Relaxed structures from a DFT study of Re on Zr's site in ZrN (Fm-3m)

They can include metastable forms and reference structures, such as a clean host or a free molecule. Learned potentials proposed many of the starting structures, and made any amorphous part.

A periodic cell (N64ReZr63), relaxed in PBEsol:
128
Lattice="0 9.1045 9.1045 9.1045 0 9.1045 9.1045 9.1045 0" pbc="T T T"
Re 9.099 9.106 0.012
N 2.272 2.276 2.274
N 4.55 4.553 2.276
N 6.828 6.832 2.274
Zr 6.86 9.106 2.257
N 9.103 9.106 2.264
Zr 11.345 9.106 2.258
Zr 6.823 6.844 4.543
N 9.102 6.834 4.536
Zr 11.382 6.844 4.543
N 6.831 9.106 4.534
N 11.375 9.106 4.534
Zr 6.823 11.367 4.543
N 9.102 11.378 4.536
Zr 11.382 11.367 4.543
N 4.55 2.278 4.551
Zr 0.001 4.555 4.555
N 2.275 4.554 4.552
Zr 4.548 4.554 4.554
N 6.826 4.554 4.552
Zr 9.105 4.553 4.555
N 4.55 6.829 4.552
Zr 9.105 9.106 4.591
Zr 13.654 9.106 4.556
N 6.827 2.277 6.829
Zr 6.844 4.548 6.824
N 9.102 4.537 6.832
Zr 11.361 4.548 6.824
N 4.55 4.554 6.827
N 2.273 6.831 6.829
Zr 4.547 6.83 6.845
N 6.823 6.826 6.824
Zr 9.1 6.814 6.831
N 11.382 6.826 6.824
Zr 13.662 6.829 6.844
N 4.535 9.106 6.832
Zr 6.828 9.106 6.812
N 9.102 9.106 6.828
Zr 11.376 9.106 6.811
N 13.669 9.106 6.833
Zr 4.547 11.382 6.845
N 6.823 11.386 6.824
Zr 9.1 11.398 6.832
N 11.382 11.386 6.824
Zr 13.662 11.382 6.844
Zr 6.844 13.664 6.824
N 9.102 13.675 6.832
Zr 11.361 13.664 6.824
Zr 9.1 2.261 6.858
Zr 9.1 15.951 6.858
N 9.103 2.257 9.102
N 6.831 4.539 9.103
N 11.375 4.539 9.103
Zr 4.548 4.553 9.102
Zr 9.105 4.591 9.101
Zr 13.653 4.554 9.102
N 4.533 6.834 9.103
Zr 6.809 6.831 9.106
N 9.102 6.832 9.105
Zr 11.395 6.83 9.106
N 13.671 6.834 9.103
Zr 2.258 6.86 9.106
Zr 15.947 6.861 9.106
N 2.252 9.106 9.102
Zr 4.586 9.106 9.101
N 6.828 9.106 9.105
Zr 9.104 9.106 9.102
N 11.377 9.106 9.105
Zr 13.616 9.106 9.101
N 15.948 9.106 9.102
Zr 2.258 11.352 9.106
N 4.533 11.378 9.103
Zr 6.809 11.381 9.106
N 9.102 11.38 9.105
Zr 11.395 11.382 9.106
N 13.671 11.378 9.104
Zr 15.947 11.351 9.106
Zr 9.105 13.62 9.101
N 6.831 13.673 9.103
N 11.375 13.673 9.103
N 9.103 15.954 9.102
Zr 9.1 2.258 11.346
Zr 9.1 15.953 11.345
Zr 6.843 4.548 11.383
N 9.102 4.537 11.376
Zr 11.362 4.548 11.383
Zr 4.546 6.828 11.362
N 6.823 6.826 11.383
Zr 9.1 6.816 11.379
N 11.382 6.827 11.383
Zr 13.663 6.828 11.363
N 4.535 9.106 11.377
Zr 6.83 9.106 11.398
N 9.102 9.106 11.376
Zr 11.374 9.106 11.399
N 13.669 9.106 11.376
Zr 4.546 11.383 11.363
N 6.823 11.386 11.384
Zr 9.1 11.396 11.378
N 11.382 11.385 11.383
Zr 13.663 11.384 11.363
N 15.933 11.38 11.379
Zr 6.843 13.665 11.383
N 9.102 13.675 11.376
Zr 11.362 13.665 11.383
N 13.655 13.659 11.38
N 11.377 15.936 11.379
Zr 9.105 9.106 13.62
Zr 6.823 6.845 13.66
N 9.102 6.834 13.67
Zr 11.381 6.845 13.66
N 6.83 9.106 13.672
N 11.375 9.106 13.673
Zr 13.652 9.106 13.659
Zr 6.823 11.367 13.66
N 9.102 11.378 13.67
Zr 11.382 11.367 13.66
N 13.655 11.383 13.656
N 11.379 13.658 13.656
Zr 13.652 13.658 13.658
N 15.93 13.658 13.656
N 13.655 15.934 13.656
Zr 6.858 9.106 15.947
Zr 11.347 9.106 15.946
N 11.378 11.381 15.933
N 13.655 13.658 15.932
N 15.932 15.935 15.933
N 9.103 9.106 15.961
